Relaxed structures: Fm-3m NbC(100) on Pm-3m ScAl3(100)

8 cells of NbC(100) on 5 of ScAl3(100), with [010] along [012]; the film is strained by +1.9% and +1.9% in the plane and −0.4% along its normal. The learned potential PET-MAD placed the film on the substrate, for up to three pairs of terminations. DFT then relaxed up to 6 Å on each side of the interface, with the rest of the substrate held and the rest of the film rigid, and the same atoms of each slab alone.

The interface (45 Al, 48 C, 48 Nb and 15 Sc atoms), relaxed in r2SCAN+rVV10:
156
Lattice="4.0794 8.1589 0 -8.1589 4.0794 0 0 0 38.4" pbc="T T F"
Al 0.001 2.037 7.337
Al -6.121 4.082 7.336
Al -2.042 4.082 7.336
Al 2.038 4.082 7.336
Al -4.079 6.117 7.337
Al 0.001 6.117 7.337
Al -2.042 8.161 7.336
Al 2.038 8.161 7.336
Al -4.079 10.196 7.337
Al 0.001 10.196 7.337
Al -2.041 2.041 9.378
Sc -4.081 4.078 9.436
Sc -0.002 4.078 9.436
Al -6.12 6.12 9.378
Al -2.041 6.12 9.378
Al 2.039 6.12 9.378
Sc -4.081 8.158 9.436
Sc -0.002 8.158 9.436
Sc 4.077 8.158 9.436
Al -2.041 10.2 9.378
Al -0.002 2.039 11.466
Al -6.119 4.08 11.466
Al -2.039 4.08 11.466
Al 2.04 4.08 11.466
Al -4.082 6.118 11.466
Al -0.002 6.118 11.466
Al -2.039 8.159 11.466
Al 2.04 8.159 11.466
Al -4.082 10.198 11.466
Al -0.002 10.198 11.466
Al -2.03 2.031 13.535
Sc -4.096 4.068 13.481
Sc 0.025 4.095 13.502
Al -6.122 6.116 13.506
Al -2.038 6.121 13.53
Al 2.045 6.12 13.527
Sc -4.098 8.168 13.537
Sc 0.013 8.154 13.512
Al -2.043 10.19 13.52
Sc -4.069 12.211 13.528
Al -2.041 4.086 15.498
Al -4.144 6.065 15.544
Al 0.054 2.06 15.559
Al -6.101 4.01 15.596
Al 2.009 4.111 15.633
Al 0.043 6.148 15.6
Al 2.082 8.124 15.598
Al -2.035 8.182 15.584
Al 0.009 10.187 15.553
Al -4.092 10.165 15.669
Al -1.996 2.039 17.294
Al -2.048 6.126 17.296
Sc -8.019 4.152 17.643
Al -6.167 6.154 17.618
Sc -4.1 7.894 17.615
Sc -4.011 4.004 17.717
Sc -0.184 4.148 17.71
Sc 0.05 8.262 17.687
Al -2.155 10.14 17.707
Al 2.141 6.071 17.947
C 0.254 1.682 19.82
C -4.798 6.883 19.809
C -2.838 10.963 19.778
C -0.717 4.723 19.948
C -1.746 7.867 19.869
C 1.19 8.841 19.944
C -3.847 3.802 19.956
C 2.303 5.818 20.049
Nb -1.77 2.716 20.06
Nb 1.435 3.787 20.134
Nb -5.954 4.726 20.12
Nb -2.794 5.887 20.054
Nb 0.23 6.738 20.181
Nb 3.132 7.847 20.187
Nb -3.753 9.031 20.164
Nb -0.732 9.857 20.157
Nb 0.229 1.732 22.211
C -1.803 2.752 22.221
Nb -3.785 3.813 22.231
C 1.291 3.762 22.233
Nb -0.822 4.715 22.218
C -5.856 4.795 22.231
C -2.795 5.802 22.215
Nb -4.788 6.824 22.229
Nb -1.835 7.831 22.237
Nb 2.342 5.778 22.303
C 0.247 6.805 22.257
C 3.295 7.845 22.272
C -3.816 8.881 22.257
Nb 1.28 8.932 22.263
C -0.758 9.906 22.254
Nb -2.816 10.944 22.267
Nb -1.722 2.73 24.433
Nb 1.262 3.697 24.427
Nb -5.93 4.807 24.414
Nb -2.803 5.874 24.427
Nb 0.186 6.84 24.436
Nb 3.317 7.912 24.445
Nb -3.76 8.848 24.439
Nb -0.78 9.825 24.425
C 0.257 1.728 24.451
C -3.83 3.775 24.462
C -0.764 4.782 24.462
C 2.292 5.809 24.485
C -4.846 6.827 24.454
C -1.778 7.845 24.461
C 1.26 8.863 24.472
C -2.811 10.913 24.464
Nb 0.253 1.727 26.677
C -1.787 2.747 26.677
Nb -3.826 3.767 26.677
C 1.273 3.767 26.677
C -5.866 4.787 26.677
Nb -0.767 4.787 26.677
C -2.807 5.807 26.677
Nb 2.293 5.807 26.677
Nb -4.846 6.827 26.677
C 0.253 6.827 26.677
Nb -1.787 7.846 26.677
C 3.313 7.846 26.677
C -3.826 8.866 26.677
Nb 1.273 8.866 26.677
C -0.767 9.886 26.677
Nb -2.807 10.906 26.677
C 0.256 1.728 28.924
Nb -1.785 2.748 28.864
C -3.824 3.767 28.924
Nb 1.275 3.768 28.864
Nb -5.864 4.788 28.864
C -0.764 4.787 28.924
Nb -2.805 5.808 28.864
C 2.295 5.807 28.924
C -4.844 6.827 28.924
Nb 0.255 6.828 28.864
C -1.784 7.847 28.924
Nb 3.315 7.848 28.864
Nb -3.824 8.867 28.864
C 1.275 8.867 28.924
Nb -0.765 9.887 28.864
C -2.804 10.906 28.924
Nb 0.257 1.731 30.972
Nb -3.823 3.771 30.972
Nb -0.763 4.791 30.972
Nb 2.296 5.811 30.972
Nb -4.843 6.831 30.972
Nb -1.783 7.85 30.972
Nb 1.276 8.87 30.972
Nb -2.803 10.91 30.972
C -1.782 2.747 31.174
C 1.278 3.767 31.174
C -5.861 4.787 31.174
C -2.802 5.806 31.174
C 0.258 6.826 31.174
C 3.317 7.846 31.174
C -3.822 8.866 31.174
C -0.762 9.886 31.174

The strained slab of Fm-3m NbC(100) alone (48 C and 48 Nb atoms), relaxed in r2SCAN+rVV10:
96
Lattice="4.0794 8.1589 0 -8.1589 4.0794 0 0 0 25.6" pbc="T T F"
C 0.41 1.526 7.208
C -3.67 3.566 7.208
C -0.61 4.586 7.208
C 2.449 5.606 7.208
C -4.69 6.626 7.208
C -1.63 7.646 7.208
C 1.429 8.665 7.208
C -2.65 10.705 7.208
Nb -1.63 2.546 7.37
Nb 1.429 3.566 7.37
Nb -5.71 4.586 7.37
Nb -2.65 5.606 7.37
Nb 0.41 6.626 7.37
Nb 3.469 7.646 7.37
Nb -3.67 8.666 7.37
Nb -0.61 9.685 7.37
C -1.631 2.547 9.431
C 1.429 3.566 9.431
C -5.71 4.586 9.431
C -2.65 5.606 9.431
C 0.409 6.626 9.431
C 3.469 7.646 9.431
C -3.67 8.666 9.431
C -0.611 9.686 9.431
Nb 0.409 1.527 9.486
Nb -3.67 3.566 9.486
Nb -0.61 4.586 9.486
Nb 2.449 5.606 9.486
Nb -4.69 6.626 9.486
Nb -1.63 7.646 9.486
Nb 1.429 8.666 9.486
Nb -2.65 10.705 9.486
Nb -1.631 2.547 11.649
Nb 1.429 3.567 11.649
Nb -5.71 4.587 11.649
Nb -2.651 5.606 11.649
Nb 0.409 6.626 11.649
Nb 3.468 7.646 11.649
Nb -3.671 8.666 11.649
Nb -0.611 9.686 11.649
C 0.409 1.527 11.697
C -3.67 3.567 11.697
C -0.611 4.586 11.697
C 2.449 5.606 11.697
C -4.69 6.626 11.697
C -1.631 7.646 11.697
C 1.429 8.666 11.697
C -2.651 10.706 11.697
Nb 0.409 1.527 13.917
C -1.631 2.546 13.917
Nb -3.67 3.566 13.917
C 1.429 3.566 13.917
C -5.71 4.586 13.917
Nb -0.611 4.586 13.917
C -2.65 5.606 13.917
Nb 2.449 5.606 13.917
Nb -4.69 6.626 13.917
C 0.409 6.626 13.917
Nb -1.631 7.646 13.917
C 3.469 7.646 13.917
C -3.67 8.666 13.917
Nb 1.429 8.666 13.917
C -0.611 9.685 13.917
Nb -2.65 10.705 13.917
Nb -1.629 2.548 16.105
Nb 1.431 3.567 16.105
Nb -5.708 4.587 16.105
Nb -2.648 5.607 16.105
Nb 0.411 6.627 16.105
Nb 3.471 7.647 16.105
Nb -3.668 8.667 16.105
Nb -0.609 9.687 16.105
C 0.412 1.527 16.165
C -3.668 3.567 16.165
C -0.608 4.586 16.165
C 2.451 5.606 16.165
C -4.688 6.626 16.165
C -1.628 7.646 16.165
C 1.432 8.666 16.165
C -2.648 10.706 16.165
Nb 0.413 1.531 18.213
Nb -3.667 3.57 18.213
Nb -0.607 4.59 18.213
Nb 2.453 5.61 18.213
Nb -4.687 6.63 18.213
Nb -1.627 7.65 18.213
Nb 1.433 8.67 18.213
Nb -2.647 10.709 18.213
C -1.626 2.546 18.415
C 1.434 3.566 18.415
C -5.705 4.586 18.415
C -2.646 5.606 18.415
C 0.414 6.626 18.415
C 3.474 7.646 18.415
C -3.665 8.665 18.415
C -0.606 9.685 18.415

The interface (45 Al, 48 C, 48 Nb and 15 Sc atoms), relaxed in r2SCAN+rVV10:
156
Lattice="4.0794 8.1589 0 -8.1589 4.0794 0 0 0 38.4" pbc="T T F"
Sc 0 0.003 7.415
Al -2.04 2.045 7.393
Sc -4.08 4.083 7.415
Sc 0 4.083 7.415
Al -6.12 6.124 7.393
Al -2.04 6.124 7.393
Al 2.039 6.124 7.393
Sc -4.08 8.162 7.415
Sc 0 8.162 7.415
Al -2.04 10.204 7.393
Al -4.079 2.043 9.422
Al 0 2.043 9.422
Al -6.117 4.086 9.422
Al -2.038 4.086 9.422
Al 2.042 4.086 9.422
Al -4.079 6.122 9.422
Al 0 6.122 9.422
Al -2.038 8.165 9.422
Al 2.042 8.165 9.422
Al -4.079 10.202 9.422
Sc 0 0.001 11.496
Al -2.039 2.042 11.489
Sc -4.08 4.08 11.496
Sc 0 4.08 11.496
Al -6.118 6.121 11.489
Al -2.039 6.121 11.489
Al 2.041 6.121 11.489
Sc -4.08 8.16 11.496
Sc 0 8.16 11.496
Al -2.039 10.201 11.489
Al -0.011 2.058 13.545
Al -6.103 4.081 13.529
Al -2.022 4.093 13.545
Al 2.022 4.069 13.544
Al -4.079 6.12 13.518
Al 0.012 6.103 13.545
Al -2.056 8.161 13.528
Al 2.04 8.161 13.518
Al -4.079 10.217 13.529
Al 0 10.183 13.529
Sc -4.058 4.019 15.51
Sc -8.096 4.103 15.512
Sc -0.063 8.138 15.511
Sc -4.1 8.222 15.509
Al -2.046 2.031 15.573
Al -6.109 6.115 15.573
Al -2.05 6.126 15.573
Al 2.046 6.131 15.573
Sc 0 4.081 15.694
Al -2.039 10.2 15.728
Al -4.08 6.121 17.273
Al 2.04 8.16 17.274
Al -0.304 2.001 17.791
Al -5.784 4.037 17.77
Al -2.082 4.382 17.79
Al 0.305 6.161 17.791
Al -6.075 7.861 17.79
Al -2.374 8.204 17.77
Al -0.043 9.866 17.77
Al -4.039 10.531 17.769
C -0.978 2.039 19.814
C -5.126 4.078 19.841
C -2.042 5.056 19.814
C 0.975 6.121 19.815
C -6.12 7.183 19.814
C -3.036 8.161 19.841
C -0.003 9.203 19.842
C -4.079 11.195 19.841
Nb 0 4.079 20.039
Nb -4.082 6.12 20.006
Nb 2.038 8.159 20.008
Nb -3.075 3.039 20.073
Nb -7.123 5.082 20.075
Nb -1.04 7.155 20.076
Nb -5.087 9.202 20.073
Nb -2.041 10.198 20.056
Nb -1.049 1.952 22.135
C -0.002 4.079 22.12
Nb -5.058 4.16 22.15
Nb -2.134 5.123 22.133
C -4.082 6.12 22.143
Nb 1.047 6.207 22.134
Nb -6.029 7.116 22.134
C 2.038 8.16 22.144
C -2.041 10.198 22.149
C -3.054 3.054 22.153
C -7.136 5.108 22.153
C -1.026 7.133 22.153
Nb -3.103 8.079 22.151
Nb 0.082 9.142 22.151
C -5.108 9.183 22.154
Nb -4.164 11.257 22.15
Nb -3.068 3.064 24.326
Nb -0.004 4.085 24.311
Nb -7.141 5.092 24.326
Nb -4.08 6.118 24.334
Nb -1.02 7.141 24.326
Nb 2.041 8.158 24.335
Nb -5.098 9.181 24.327
Nb -2.044 10.205 24.324
C -1.016 2.048 24.359
C -5.109 4.074 24.365
C -2.033 5.093 24.358
C 1.01 6.111 24.359
C -6.128 7.149 24.358
C -3.056 8.164 24.365
C -0.006 9.187 24.366
C -4.076 11.214 24.365
Nb -1.022 2.041 26.591
C -3.062 3.061 26.591
Nb -5.101 4.081 26.591
C -0.002 4.081 26.591
C -7.141 5.1 26.591
Nb -2.042 5.1 26.591
C -4.081 6.12 26.591
Nb 1.018 6.12 26.591
Nb -6.121 7.14 26.591
C -1.022 7.14 26.591
Nb -3.062 8.16 26.591
C 2.038 8.16 26.591
C -5.101 9.18 26.591
Nb -0.002 9.18 26.591
C -2.042 10.2 26.591
Nb -4.081 11.22 26.591
C -1.019 2.041 28.839
Nb -3.06 3.062 28.778
C -5.099 4.081 28.839
Nb 0 4.082 28.778
Nb -7.139 5.102 28.778
C -2.039 5.101 28.839
Nb -4.079 6.121 28.778
C 1.02 6.12 28.839
C -6.119 7.14 28.839
Nb -1.02 7.141 28.778
C -3.059 8.16 28.839
Nb 2.04 8.161 28.778
Nb -5.099 9.181 28.778
C 0.001 9.18 28.839
Nb -2.04 10.201 28.778
C -4.079 11.22 28.839
Nb -1.018 2.045 30.887
Nb -5.098 4.085 30.887
Nb -2.038 5.104 30.887
Nb 1.022 6.124 30.887
Nb -6.118 7.144 30.887
Nb -3.058 8.164 30.887
Nb 0.002 9.184 30.887
Nb -4.078 11.224 30.887
C -3.057 3.061 31.089
C 0.003 4.08 31.089
C -7.136 5.1 31.089
C -4.077 6.12 31.089
C -1.017 7.14 31.089
C 2.043 8.16 31.089
C -5.097 9.18 31.089
C -2.037 10.2 31.089
